Relaxed structures from a DFT study of an O vacancy holding one H in amorphous Ga2O3

They can include metastable forms and reference structures, such as a clean host or a free molecule. Learned potentials proposed many of the starting structures, and made any amorphous part.

A periodic cell (Ga72HO107, charge -1), relaxed in HSE06:
180
Lattice="12.8193 0 0 0 12.8193 0 0 0 12.8193" pbc="T T T"
O 3.591 8.02 0.143
Ga 8.252 9.366 0.15
O 12.05 9.653 0.083
O 10.629 2.318 0.326
Ga 11.534 3.904 0.339
H 5.947 7.801 0.263
O 2.888 12.638 0.342
O 8.076 3.939 0.404
O 1.662 9.988 0.635
O 5.777 0.056 0.699
Ga 1.694 1.158 0.722
Ga 6.496 1.755 0.661
O 8.19 11.162 0.714
Ga 1.896 4.661 0.916
Ga 4.648 6.691 0.901
O 10.545 12.237 0.872
O 0.457 7.335 0.973
Ga 3.204 10.948 1.059
O 0.155 0.354 1.437
Ga 11.483 6.834 1.374
O 2.05 2.838 1.46
O 8.229 8.214 1.489
Ga 11.233 1.101 1.591
O 11.05 5.092 1.708
O 3.548 5.479 1.786
Ga 0.223 9.175 1.764
Ga 7.314 6.747 2.035
O 4.854 10.606 2.102
Ga 7.406 4.262 2.183
Ga 9.127 11.993 2.156
O 6.574 2.562 2.268
O 12.078 2.806 2.465
O 5.482 7.406 2.505
O 11.467 8.228 2.535
O 1.052 5.046 2.605
Ga 5.586 12.327 2.57
O 9.898 0.774 2.948
O 4.432 1.042 2.868
O 12.427 10.579 2.851
O 2.416 11.388 2.922
O 1.559 8.448 3.044
Ga 0.56 12.172 3.015
Ga 1.084 3.011 3.054
Ga 5.387 9.155 3.139
O 7.368 12.237 3.069
O 8.91 3.938 3.313
Ga 10.825 3.932 3.346
O 1.652 1.038 3.444
Ga 5.15 2.661 3.538
Ga 1.438 6.642 3.518
O 9.479 10.738 3.502
Ga 4.117 5.271 3.553
O 5.788 4.501 3.66
Ga 10.94 9.563 3.748
O 7.955 6.646 3.825
Ga 3.223 0.09 4.01
O 3.465 3.539 4.088
O 6.959 9.441 4.105
Ga 2.345 9.765 4.056
O 4.065 9.103 4.421
O 12.462 0.045 4.549
O 2.982 6.352 4.532
Ga 7.858 11.043 4.454
O 4.873 12.075 4.519
Ga 8.705 5.2 4.649
Ga 9.756 1.233 4.748
O 10.583 5.361 4.697
Ga 8.12 8.147 4.81
O 10.962 2.678 4.88
O 0.99 3.109 4.925
O 9.939 8.29 4.891
O 5.744 2.08 5.238
O 0.441 6.819 5.15
Ga 0.855 1.234 5.3
O 1.568 10.797 5.262
O 11.614 10.03 5.472
Ga 5.864 0.296 5.667
O 8.445 2.071 5.738
Ga 2.607 3.631 5.716
O 2.529 0.558 5.779
O 7.43 12.197 5.847
Ga 11.652 6.29 5.862
Ga 11.783 11.803 5.883
O 10.103 12.595 5.931
O 7.621 4.912 6.07
Ga 6.565 3.376 6.243
Ga 4.231 8.696 6.219
O 8.589 9.984 6.313
Ga 1.894 6.809 6.387
O 7.294 7.65 6.424
Ga 11.61 3.162 6.507
O 2.436 8.568 6.516
Ga 10.373 9.185 6.577
O 12.356 4.798 6.802
O 5.483 9.88 6.831
O 0.007 1.819 6.936
O 2.411 5.077 6.882
O 5.243 4.549 7.008
Ga 6.35 6.114 7.02
Ga 1.541 10.524 7.025
O 3.223 2.687 7.203
O 10.87 7.398 7.187
Ga 8.812 11.753 7.22
O 4.79 7.276 7.306
O 0.144 11.89 7.3
O 4.976 0.245 7.354
Ga 7.189 9.277 7.392
Ga 3.181 0.836 7.48
Ga 8.837 2.079 7.515
O 7.218 2.828 7.919
O 10.357 3.068 7.905
O 3.1 11.181 7.895
Ga 5.216 11.343 7.928
O 10.434 10.543 7.966
O 0.919 6.829 8.134
O 8.948 0.436 8.336
Ga 3.638 4.221 8.259
O 7.196 11.13 8.303
Ga 0.54 5.035 8.395
O 0.596 9.79 8.495
Ga 0.188 1.206 8.651
O 6.755 5.831 8.841
Ga 12.017 11.053 8.855
O 1.999 0.799 8.986
Ga 10.845 6.827 8.957
Ga 4.28 7.391 9.095
O 7.499 8.771 9.139
O 11.695 0.085 9.242
Ga 6.641 3.983 9.2
O 1.743 4.057 9.329
O 11.687 5.207 9.327
O 2.881 8.544 9.347
Ga 0.897 8.203 9.361
O 4.903 3.343 9.507
O 3.724 5.706 9.49
Ga 3.155 10.324 9.553
O 4.983 10.641 9.637
Ga 10.908 3.54 9.747
Ga 10.034 0.511 9.818
O 12.514 2.601 9.836
O 9.293 6.697 9.875
O 11.797 8.06 9.923
Ga 6.885 10.388 10.043
Ga 7.292 7.166 10.07
O 9.743 2.207 10.381
O 5.41 7.773 10.461
O 7.624 3.833 10.7
O 2.058 11.224 10.728
Ga 2.355 0.211 10.803
O 12.115 10.885 10.806
O 4.186 0.585 10.854
Ga 1.153 3.18 10.946
Ga 4.498 2.398 11.033
O 6.726 12.063 11
O 9.588 12.143 11.097
Ga 3.597 5.143 11.223
O 1.117 8.495 11.21
O 3.022 3.401 11.517
O 10.353 4.349 11.6
Ga 9.444 5.957 11.57
Ga 11.223 8.518 11.61
O 1.298 1.392 11.695
O 6.94 9.482 11.679
O 7.657 6.362 11.768
O 9.726 9.582 11.844
Ga 0.787 10.254 11.796
Ga 5.112 12.139 11.932
Ga 9.063 2.785 12.048
Ga 5.174 8.81 12.04
Ga 6.739 4.639 12.113
Ga 10.796 11.14 12.2
Ga 8.1 12.374 12.152
O 5.666 2.859 12.317
O 5.089 5.49 12.272
O 2.227 5.812 12.252
O 4.338 10.512 12.291
O 0.395 4.027 12.484
O 10.687 6.991 12.513
Ga 1.851 7.587 12.615
O 8.097 1.286 12.69

A periodic cell (Ga72HO107, charge +1), relaxed in r2SCAN:
180
Lattice="12.8193 0 0 0 12.8193 0 0 0 12.8193" pbc="T T T"
O 12.118 9.711 0.117
O 3.84 7.966 0.196
Ga 8.191 9.271 0.211
O 2.686 12.633 0.229
O 10.578 2.313 0.278
Ga 11.338 3.993 0.414
Ga 6.413 1.711 0.65
Ga 4.323 6.215 0.63
O 1.784 9.787 0.594
O 5.763 0.024 0.667
Ga 1.533 1.179 0.714
O 8.794 7.53 0.723
O 8.151 11.096 0.742
O 10.461 12.252 0.891
Ga 1.678 4.663 0.979
Ga 3.169 11.005 1.039
O 7.321 4.961 1.074
O 0.575 7.321 1.118
Ga 11.528 6.863 1.359
O 0.06 0.333 1.463
O 1.934 2.811 1.489
O 6.564 8.587 1.514
Ga 11.156 1.123 1.59
Ga 7.336 6.851 1.649
H 5.552 6.471 1.677
O 3.387 5.214 1.835
O 11.01 5.163 1.84
Ga 0.241 9.176 1.816
O 4.777 10.78 2.085
Ga 9.083 11.969 2.19
O 6.556 2.257 2.381
O 12.006 2.777 2.458
O 11.451 8.247 2.527
Ga 7.217 3.942 2.575
Ga 5.569 12.399 2.601
O 0.916 4.999 2.711
O 2.356 11.343 2.829
O 9.818 0.793 2.946
O 4.28 0.951 2.89
Ga 5.608 9.367 2.898
O 12.404 10.576 2.868
Ga 0.513 12.165 3.019
Ga 1 2.944 3.105
O 1.525 8.474 3.144
O 7.347 12.207 3.103
O 8.88 3.947 3.357
Ga 10.85 3.965 3.379
O 1.607 0.971 3.522
Ga 1.331 6.648 3.521
O 7.851 6.659 3.506
O 9.485 10.732 3.533
Ga 4.977 2.493 3.629
O 5.676 4.363 3.586
Ga 3.933 5.095 3.589
Ga 10.952 9.558 3.76
Ga 2.506 9.708 4.038
O 6.988 9.498 4.145
Ga 3.148 12.707 4.142
O 3.364 3.419 4.212
O 4.267 8.931 4.164
Ga 8.773 5.37 4.544
O 2.936 6.33 4.487
Ga 7.897 11.075 4.54
O 4.884 12.041 4.579
O 12.415 12.789 4.583
Ga 9.73 1.252 4.731
O 10.616 5.407 4.718
Ga 8.084 8.115 4.663
O 10.925 2.696 4.854
O 9.891 8.249 4.854
O 0.856 3.073 4.989
O 0.405 6.823 5.186
O 2.023 10.972 5.233
Ga 0.855 1.114 5.34
O 5.736 2.068 5.283
O 11.624 9.988 5.496
Ga 5.849 0.284 5.727
O 8.383 2.088 5.721
Ga 2.467 3.541 5.841
O 2.594 0.678 5.858
O 7.684 4.974 5.929
Ga 11.692 11.78 5.939
O 7.443 12.238 5.907
Ga 11.648 6.299 5.972
Ga 4.354 8.629 6.034
O 10.06 12.657 5.974
Ga 6.787 3.325 6.179
Ga 1.923 6.798 6.348
O 7.324 7.644 6.312
O 2.526 8.575 6.29
O 8.611 10.019 6.322
Ga 11.802 3.156 6.376
Ga 10.337 9.155 6.578
O 5.383 4.524 6.834
O 5.479 9.88 6.783
O 0.05 1.75 6.933
O 12.391 4.808 6.907
O 2.442 5.068 6.9
Ga 6.453 6.097 6.979
Ga 1.629 10.601 6.974
O 4.865 7.249 7.225
O 0.196 11.901 7.237
O 10.743 7.386 7.254
Ga 7.181 9.265 7.323
Ga 8.796 11.748 7.292
O 5.034 0.27 7.437
O 3.184 2.717 7.371
Ga 8.91 2.016 7.475
Ga 3.236 0.827 7.592
O 10.441 3.002 7.703
O 7.398 2.935 7.944
O 10.475 10.593 7.934
O 3.145 11.253 7.917
Ga 5.214 11.323 7.933
O 0.888 6.925 8.042
Ga 4 4.26 8.055
O 7.199 11.115 8.313
O 8.965 0.44 8.407
O 0.675 9.836 8.45
Ga 0.293 1.142 8.633
Ga 0.441 5.214 8.55
O 6.879 5.775 8.812
Ga 12.064 11.034 8.857
Ga 4.261 7.398 8.996
O 2.059 0.786 9.082
Ga 10.657 6.926 9.092
O 7.443 8.737 9.07
O 11.774 0.082 9.264
Ga 6.806 3.958 9.319
O 3.748 5.665 9.268
Ga 0.893 8.237 9.338
O 2.877 8.566 9.254
Ga 10.989 3.51 9.397
O 11.467 5.268 9.36
O 5.052 3.335 9.496
O 12.667 2.729 9.583
Ga 3.144 10.348 9.555
O 4.992 10.656 9.675
Ga 10.121 0.537 9.834
O 11.796 8.146 9.858
O 1.384 4.78 10.02
Ga 6.903 10.328 10.038
Ga 7.228 7.17 10.073
O 9.217 6.944 10.192
O 9.901 2.324 10.291
O 5.33 7.79 10.415
O 2.033 11.234 10.726
O 12.087 10.814 10.787
O 4.214 0.637 10.917
Ga 3.107 5.12 10.916
Ga 2.359 0.232 10.977
Ga 4.494 2.484 11.046
Ga 0.977 3.205 11.05
O 7.57 3.689 10.969
O 6.828 11.98 11.031
O 1.158 8.469 11.204
O 9.653 12.247 11.162
O 2.893 3.31 11.373
Ga 11.267 8.569 11.59
O 1.094 1.391 11.7
O 7.349 6.328 11.735
O 6.903 9.32 11.681
Ga 0.803 10.24 11.778
Ga 9.09 2.821 11.894
O 4.805 5.373 11.899
O 9.733 9.6 11.91
Ga 5.171 12.119 11.853
Ga 9.26 6.312 12.006
Ga 5.108 8.865 11.968
O 9.877 4.534 12.117
Ga 6.505 4.683 12.172
Ga 10.807 11.139 12.242
Ga 8.156 12.399 12.223
O 4.304 10.546 12.263
O 2.315 5.906 12.443
O 11.059 6.926 12.394
O 5.535 2.941 12.495
O 8.052 1.405 12.644
O 0.237 4.078 12.583
Ga 1.937 7.754 12.723

A periodic cell (Ga72HO107, charge +1), relaxed in HSE06:
180
Lattice="12.8193 0 0 0 12.8193 0 0 0 12.8193" pbc="T T T"
O 12.117 9.713 0.109
O 3.826 7.958 0.172
Ga 8.186 9.281 0.196
O 2.685 12.631 0.242
O 10.572 2.322 0.289
Ga 11.333 3.998 0.419
Ga 6.418 1.717 0.645
Ga 4.32 6.218 0.624
O 1.777 9.8 0.599
O 5.77 0.032 0.663
Ga 1.528 1.169 0.714
O 8.773 7.547 0.711
O 8.164 11.101 0.733
O 10.465 12.255 0.888
Ga 1.68 4.655 0.972
Ga 3.163 11.007 1.048
O 7.3 4.994 1.078
O 0.566 7.339 1.101
Ga 11.533 6.87 1.359
O 0.057 0.343 1.484
O 1.914 2.804 1.484
O 6.548 8.586 1.538
Ga 11.153 1.125 1.59
H 5.524 6.487 1.692
Ga 7.338 6.872 1.662
O 3.393 5.188 1.807
O 11.028 5.17 1.844
Ga 0.242 9.176 1.815
O 4.774 10.787 2.089
Ga 9.092 11.967 2.186
O 6.574 2.276 2.366
O 11.995 2.787 2.467
O 11.449 8.255 2.523
Ga 7.224 3.96 2.565
Ga 5.578 12.4 2.59
O 0.928 5.006 2.701
O 4.309 0.968 2.883
Ga 5.596 9.373 2.912
O 12.409 10.574 2.867
O 2.361 11.347 2.857
O 9.83 0.786 2.952
Ga 0.518 12.16 3.029
Ga 0.983 2.947 3.094
O 1.521 8.462 3.146
O 7.352 12.207 3.092
O 8.883 3.972 3.35
Ga 10.845 3.976 3.384
O 1.614 0.975 3.516
Ga 1.347 6.64 3.535
O 7.857 6.673 3.514
O 9.482 10.73 3.527
Ga 5.009 2.501 3.633
O 5.686 4.368 3.574
Ga 3.94 5.083 3.557
Ga 10.951 9.561 3.757
Ga 2.49 9.694 4.061
Ga 3.165 12.74 4.106
O 3.397 3.416 4.212
O 4.26 8.943 4.177
O 6.983 9.508 4.151
Ga 8.774 5.382 4.546
O 2.955 6.314 4.46
Ga 7.897 11.081 4.529
O 4.883 12.061 4.567
O 12.432 12.793 4.592
Ga 9.744 1.254 4.733
O 10.614 5.411 4.73
Ga 8.079 8.129 4.672
O 10.931 2.705 4.859
O 9.883 8.261 4.855
O 0.88 3.07 4.978
O 0.415 6.795 5.197
Ga 0.872 1.119 5.333
O 5.766 2.067 5.283
O 1.951 10.922 5.25
O 11.607 10 5.492
Ga 5.852 0.282 5.725
O 8.4 2.09 5.725
O 2.596 0.649 5.847
Ga 2.486 3.553 5.823
O 7.686 4.976 5.925
Ga 11.695 11.785 5.937
O 7.445 12.234 5.9
Ga 11.655 6.288 5.983
Ga 4.357 8.612 6.041
O 10.063 12.657 5.97
Ga 6.804 3.326 6.189
O 7.325 7.646 6.316
O 2.543 8.531 6.295
O 8.607 10.015 6.332
Ga 11.808 3.147 6.383
Ga 1.922 6.783 6.363
Ga 10.334 9.157 6.575
O 5.473 9.87 6.788
O 0.071 1.755 6.928
O 5.405 4.518 6.852
O 12.394 4.797 6.919
O 2.476 5.069 6.881
Ga 6.464 6.095 6.987
Ga 1.606 10.62 6.994
O 4.885 7.247 7.24
O 3.196 2.718 7.349
O 10.752 7.387 7.256
Ga 7.175 9.265 7.327
Ga 8.793 11.741 7.289
O 0.174 11.906 7.257
O 5.021 0.253 7.424
Ga 8.916 2.006 7.475
Ga 3.236 0.839 7.576
O 10.453 2.979 7.707
O 7.416 2.937 7.948
O 10.469 10.588 7.935
O 3.137 11.234 7.919
Ga 5.202 11.312 7.931
Ga 4.008 4.258 8.05
O 0.887 6.912 8.058
O 7.187 11.113 8.311
O 8.973 0.433 8.402
O 0.662 9.837 8.454
Ga 0.291 1.133 8.626
Ga 0.413 5.217 8.576
O 6.892 5.77 8.814
Ga 12.048 11.035 8.863
Ga 4.256 7.389 8.999
O 2.061 0.78 9.066
Ga 10.655 6.93 9.095
O 7.434 8.742 9.074
O 11.77 0.086 9.271
Ga 6.809 3.954 9.319
O 3.742 5.656 9.27
Ga 0.89 8.241 9.337
O 2.875 8.56 9.257
Ga 10.993 3.494 9.393
O 11.445 5.259 9.356
O 5.057 3.331 9.495
O 12.667 2.717 9.587
Ga 3.137 10.34 9.555
O 4.981 10.654 9.672
Ga 10.118 0.537 9.836
O 11.8 8.132 9.873
O 1.378 4.763 10.018
Ga 6.885 10.328 10.035
Ga 7.228 7.171 10.066
O 9.218 6.951 10.191
O 9.904 2.323 10.297
O 5.327 7.793 10.409
O 2.038 11.234 10.731
O 12.088 10.822 10.791
O 4.21 0.641 10.931
Ga 3.101 5.112 10.917
Ga 2.363 0.231 10.968
Ga 4.497 2.487 11.045
O 7.568 3.695 10.971
O 6.819 11.974 11.035
Ga 0.976 3.197 11.053
O 1.165 8.48 11.2
O 9.65 12.254 11.166
O 2.893 3.306 11.361
Ga 11.261 8.569 11.597
O 1.106 1.384 11.699
O 7.35 6.327 11.72
O 6.886 9.327 11.684
Ga 0.801 10.24 11.779
Ga 9.089 2.824 11.894
O 4.8 5.37 11.9
O 9.735 9.605 11.907
Ga 5.167 12.12 11.861
Ga 9.251 6.316 12.004
Ga 5.094 8.868 11.957
O 9.862 4.538 12.139
Ga 6.503 4.693 12.168
Ga 10.803 11.141 12.239
Ga 8.15 12.402 12.215
O 4.305 10.549 12.27
O 2.301 5.9 12.434
O 11.04 6.935 12.405
O 5.544 2.941 12.486
O 8.05 1.407 12.633
O 0.23 4.067 12.582
Ga 1.928 7.748 12.712

A periodic cell (Ga72HO107, charge +1), relaxed in r2SCAN:
180
Lattice="12.8193 0 0 0 12.8193 0 0 0 12.8193" pbc="T T T"
O 3.719 8.076 0.067
Ga 8.252 9.426 0.073
O 12.011 9.725 0.065
O 10.611 2.248 0.248
O 2.73 12.654 0.23
Ga 11.45 3.887 0.485
O 5.72 0.015 0.641
Ga 6.359 1.711 0.598
O 1.693 9.858 0.573
Ga 1.599 1.215 0.7
O 8.131 11.202 0.661
Ga 4.405 6.515 0.817
O 10.491 12.214 0.862
Ga 1.78 4.705 1.011
O 0.428 7.369 0.969
Ga 3.155 10.987 1.006
O 7.141 5.065 1.231
O 8.54 8.129 1.262
O 0.111 0.351 1.433
Ga 11.446 6.869 1.351
Ga 11.184 1.06 1.548
O 2.052 2.862 1.486
O 11.016 5.156 1.804
Ga 7.423 6.856 1.814
O 5.697 7.603 1.816
Ga 0.182 9.178 1.762
O 3.558 5.496 2.045
O 4.826 10.611 2.015
Ga 9.08 11.97 2.153
O 6.542 2.266 2.287
O 12.063 2.818 2.369
O 11.449 8.24 2.537
Ga 7.347 3.848 2.627
Ga 5.559 12.297 2.571
O 0.935 5.043 2.665
O 12.415 10.582 2.845
O 2.396 11.351 2.818
O 9.845 0.78 2.898
O 4.355 0.961 2.908
Ga 5.397 9.112 2.947
O 1.53 8.423 3.037
Ga 0.539 12.168 2.998
Ga 1.047 2.975 3.056
O 7.336 12.172 3.054
O 9.022 3.899 3.321
Ga 10.924 3.974 3.367
O 1.652 1.004 3.458
O 9.462 10.722 3.489
Ga 1.251 6.65 3.582
O 7.933 6.553 3.599
Ga 5.065 2.503 3.71
Ga 10.92 9.553 3.741
Ga 4.145 5.473 3.85
O 6.965 9.36 3.944
Ga 2.386 9.724 3.994
O 6.227 4.034 4.068
Ga 3.193 12.758 4.08
O 3.617 3.68 4.246
H 5.296 6.409 4.272
O 4.095 8.918 4.253
Ga 7.834 10.98 4.449
O 12.459 0.021 4.542
O 4.862 11.943 4.527
Ga 8.791 5.24 4.62
Ga 9.761 1.252 4.686
O 10.64 5.362 4.714
O 2.654 6.231 4.726
Ga 8.083 8.056 4.681
O 11.03 2.651 4.795
O 9.887 8.252 4.845
O 1.004 3.118 4.918
O 0.275 6.982 5.194
O 1.801 10.904 5.199
Ga 0.914 1.175 5.286
O 5.628 1.936 5.404
O 11.596 10.019 5.465
O 8.396 2.124 5.606
Ga 5.816 0.171 5.724
O 2.614 0.618 5.81
Ga 2.552 3.732 5.785
O 7.44 12.18 5.821
Ga 11.733 11.811 5.878
O 10.082 12.661 5.924
Ga 6.708 3.399 5.97
Ga 11.598 6.308 5.964
O 7.821 4.986 6.109
Ga 4.271 8.624 6.099
O 7.305 7.658 6.336
O 8.573 9.998 6.264
Ga 11.784 3.157 6.364
Ga 1.801 6.846 6.382
O 2.459 8.606 6.454
Ga 10.319 9.176 6.547
O 5.475 9.857 6.747
O 5.338 4.58 6.788
O 0.103 1.788 6.876
O 12.379 4.809 6.862
Ga 6.458 6.099 6.979
Ga 1.587 10.498 6.954
O 2.29 5.078 7.084
O 10.71 7.401 7.217
Ga 8.781 11.753 7.206
O 0.18 11.885 7.236
O 3.219 2.763 7.292
O 4.833 7.249 7.251
Ga 7.179 9.27 7.342
O 4.996 0.186 7.441
Ga 8.84 2.066 7.381
Ga 3.266 0.901 7.521
O 10.434 2.966 7.667
O 7.335 2.957 7.856
O 10.425 10.596 7.916
O 3.118 11.12 7.886
Ga 5.132 11.247 7.931
Ga 4.051 4.239 8.096
O 0.769 6.94 8.051
O 8.906 0.465 8.306
O 7.17 11.092 8.279
Ga 0.601 5.141 8.462
O 0.636 9.825 8.481
Ga 0.313 1.137 8.568
O 6.803 5.775 8.839
Ga 12.034 11.064 8.803
O 2.087 0.786 9.014
Ga 10.723 6.858 8.994
Ga 4.242 7.367 9.001
O 7.477 8.746 9.112
O 11.749 0.126 9.193
Ga 11.036 3.497 9.345
Ga 6.857 3.944 9.294
O 11.551 5.235 9.331
O 3.828 5.623 9.351
Ga 0.825 8.221 9.356
O 2.845 8.491 9.377
O 12.733 2.741 9.532
O 5.1 3.301 9.473
Ga 3.069 10.302 9.543
Ga 10.079 0.565 9.709
O 4.953 10.565 9.675
O 11.724 8.117 9.875
O 9.2 6.73 9.972
Ga 6.888 10.341 10.019
O 1.428 4.839 10.056
Ga 7.23 7.155 10.066
O 9.888 2.34 10.218
O 5.357 7.758 10.395
O 12.074 10.89 10.745
O 2 11.255 10.703
Ga 2.358 0.246 10.919
O 4.208 0.653 10.877
Ga 4.509 2.488 11.012
Ga 1.02 3.255 11.032
O 7.633 3.839 10.985
Ga 3.175 5.169 11.016
O 6.788 12.01 10.971
O 9.64 12.341 11.107
O 1.056 8.501 11.2
O 2.953 3.359 11.403
Ga 11.188 8.587 11.57
O 1.154 1.434 11.681
Ga 9.339 6.063 11.689
O 6.805 9.384 11.736
O 9.672 9.681 11.713
O 7.509 6.427 11.831
Ga 4.99 8.926 11.809
Ga 0.745 10.28 11.758
Ga 5.138 12.137 11.826
Ga 9.143 2.778 11.858
O 10.02 4.428 12.076
O 4.864 5.552 12.114
Ga 10.788 11.201 12.147
Ga 8.127 12.469 12.133
Ga 6.519 4.764 12.233
O 4.234 10.591 12.207
O 5.571 2.989 12.425
O 2.321 5.918 12.51
O 10.703 7.053 12.478
O 8.016 1.448 12.582
O 0.307 4.066 12.601
Ga 1.856 7.749 12.671

A periodic cell (Ga72HO107, charge +1), relaxed in HSE06:
180
Lattice="12.8193 0 0 0 12.8193 0 0 0 12.8193" pbc="T T T"
O 3.713 8.069 0.052
Ga 8.242 9.438 0.066
O 12.014 9.725 0.053
O 2.73 12.655 0.245
O 10.604 2.26 0.26
Ga 11.448 3.893 0.487
O 5.721 0.027 0.643
Ga 6.365 1.717 0.594
O 1.688 9.867 0.575
O 8.14 11.215 0.649
Ga 1.599 1.213 0.701
Ga 4.401 6.521 0.815
O 10.495 12.218 0.854
Ga 1.78 4.708 1.015
O 0.423 7.38 0.96
Ga 3.149 10.99 1.01
O 7.135 5.081 1.236
Ga 11.447 6.877 1.346
O 8.503 8.14 1.254
O 0.109 0.368 1.448
Ga 11.181 1.062 1.544
O 2.037 2.863 1.486
O 11.032 5.164 1.803
Ga 7.404 6.87 1.828
O 5.678 7.609 1.829
Ga 0.18 9.183 1.758
O 3.541 5.503 2.03
O 4.816 10.619 2.025
Ga 9.086 11.97 2.146
O 6.543 2.29 2.273
O 12.057 2.83 2.378
O 11.444 8.248 2.527
Ga 7.354 3.861 2.625
Ga 5.561 12.303 2.568
O 0.938 5.05 2.666
O 12.414 10.585 2.838
O 2.394 11.354 2.835
O 9.855 0.772 2.901
O 4.375 0.977 2.915
O 1.518 8.422 3.041
Ga 5.385 9.122 2.957
Ga 0.54 12.167 3.002
O 7.337 12.171 3.042
Ga 1.033 2.974 3.051
O 9.027 3.923 3.314
Ga 10.921 3.985 3.371
O 1.656 1.002 3.456
O 9.454 10.719 3.477
O 7.931 6.566 3.606
Ga 1.243 6.653 3.588
Ga 5.089 2.512 3.723
Ga 10.912 9.553 3.735
Ga 4.118 5.48 3.833
O 6.956 9.367 3.948
Ga 2.377 9.721 3.997
O 6.262 4.021 4.083
Ga 3.202 12.777 4.063
H 5.305 6.382 4.238
O 3.642 3.688 4.255
O 4.087 8.925 4.263
Ga 7.831 10.984 4.435
O 12.473 0.019 4.549
O 4.864 11.959 4.518
Ga 8.789 5.25 4.62
Ga 9.774 1.249 4.687
O 10.636 5.365 4.722
O 2.651 6.24 4.719
Ga 8.072 8.066 4.69
O 11.033 2.657 4.799
O 9.873 8.262 4.843
O 1.026 3.108 4.91
O 0.276 6.963 5.203
O 1.765 10.867 5.209
Ga 0.925 1.172 5.283
O 5.65 1.933 5.411
O 11.579 10.021 5.454
O 8.414 2.119 5.61
Ga 5.819 0.167 5.725
O 2.617 0.606 5.803
Ga 2.563 3.733 5.782
O 7.439 12.169 5.814
Ga 11.738 11.804 5.874
O 10.088 12.653 5.915
Ga 6.723 3.402 5.974
Ga 11.602 6.294 5.976
O 7.829 4.994 6.112
Ga 4.266 8.617 6.109
O 7.297 7.662 6.338
O 8.57 9.992 6.275
Ga 11.787 3.144 6.37
Ga 1.8 6.836 6.385
O 2.464 8.585 6.47
Ga 10.315 9.174 6.541
O 5.355 4.578 6.803
O 5.467 9.849 6.755
O 0.117 1.785 6.875
O 12.382 4.794 6.867
Ga 6.467 6.098 6.988
Ga 1.581 10.488 6.963
O 2.296 5.077 7.074
O 10.718 7.4 7.218
Ga 8.783 11.746 7.198
O 0.17 11.87 7.239
O 3.229 2.765 7.285
O 4.84 7.248 7.26
Ga 7.172 9.273 7.346
O 4.982 0.171 7.43
Ga 8.846 2.059 7.382
Ga 3.266 0.907 7.509
O 10.445 2.945 7.672
O 7.355 2.963 7.86
O 10.427 10.589 7.911
O 3.113 11.1 7.888
Ga 5.121 11.239 7.932
Ga 4.062 4.237 8.097
O 0.77 6.933 8.06
O 8.918 0.457 8.298
O 7.159 11.091 8.279
Ga 0.595 5.141 8.467
O 0.634 9.821 8.489
Ga 0.314 1.134 8.568
O 6.812 5.774 8.844
Ga 12.03 11.061 8.802
O 2.088 0.779 9.003
Ga 10.726 6.858 8.995
Ga 4.24 7.36 9.004
O 7.466 8.75 9.114
O 11.751 0.124 9.188
Ga 11.044 3.486 9.342
Ga 6.861 3.944 9.295
O 11.543 5.227 9.319
O 3.825 5.616 9.354
Ga 0.826 8.219 9.357
O 2.846 8.486 9.378
O 12.732 2.727 9.543
O 5.108 3.299 9.473
Ga 3.061 10.294 9.543
Ga 10.083 0.563 9.705
O 4.943 10.564 9.675
O 11.73 8.102 9.891
O 1.429 4.819 10.047
O 9.206 6.737 9.971
Ga 6.872 10.343 10.015
Ga 7.229 7.158 10.063
O 9.897 2.336 10.222
O 5.354 7.76 10.393
O 12.076 10.898 10.746
O 2.008 11.254 10.71
Ga 2.362 0.245 10.912
O 4.206 0.657 10.891
Ga 4.513 2.489 11.011
Ga 1.021 3.25 11.037
O 7.631 3.841 10.987
Ga 3.172 5.163 11.018
O 6.78 12.006 10.976
O 9.64 12.344 11.103
O 1.069 8.507 11.196
O 2.957 3.356 11.393
Ga 11.18 8.587 11.574
O 1.169 1.431 11.682
Ga 9.337 6.062 11.682
O 6.796 9.391 11.732
O 9.674 9.685 11.721
O 7.511 6.421 11.816
Ga 4.984 8.93 11.802
Ga 0.744 10.277 11.754
Ga 5.137 12.139 11.836
Ga 9.146 2.782 11.854
O 10.015 4.431 12.082
O 4.861 5.549 12.124
Ga 10.787 11.202 12.141
Ga 8.126 12.476 12.12
Ga 6.519 4.77 12.235
O 4.241 10.594 12.218
O 5.58 2.988 12.415
O 2.309 5.913 12.5
O 10.685 7.061 12.484
O 8.016 1.451 12.572
O 0.304 4.057 12.602
Ga 1.851 7.743 12.664
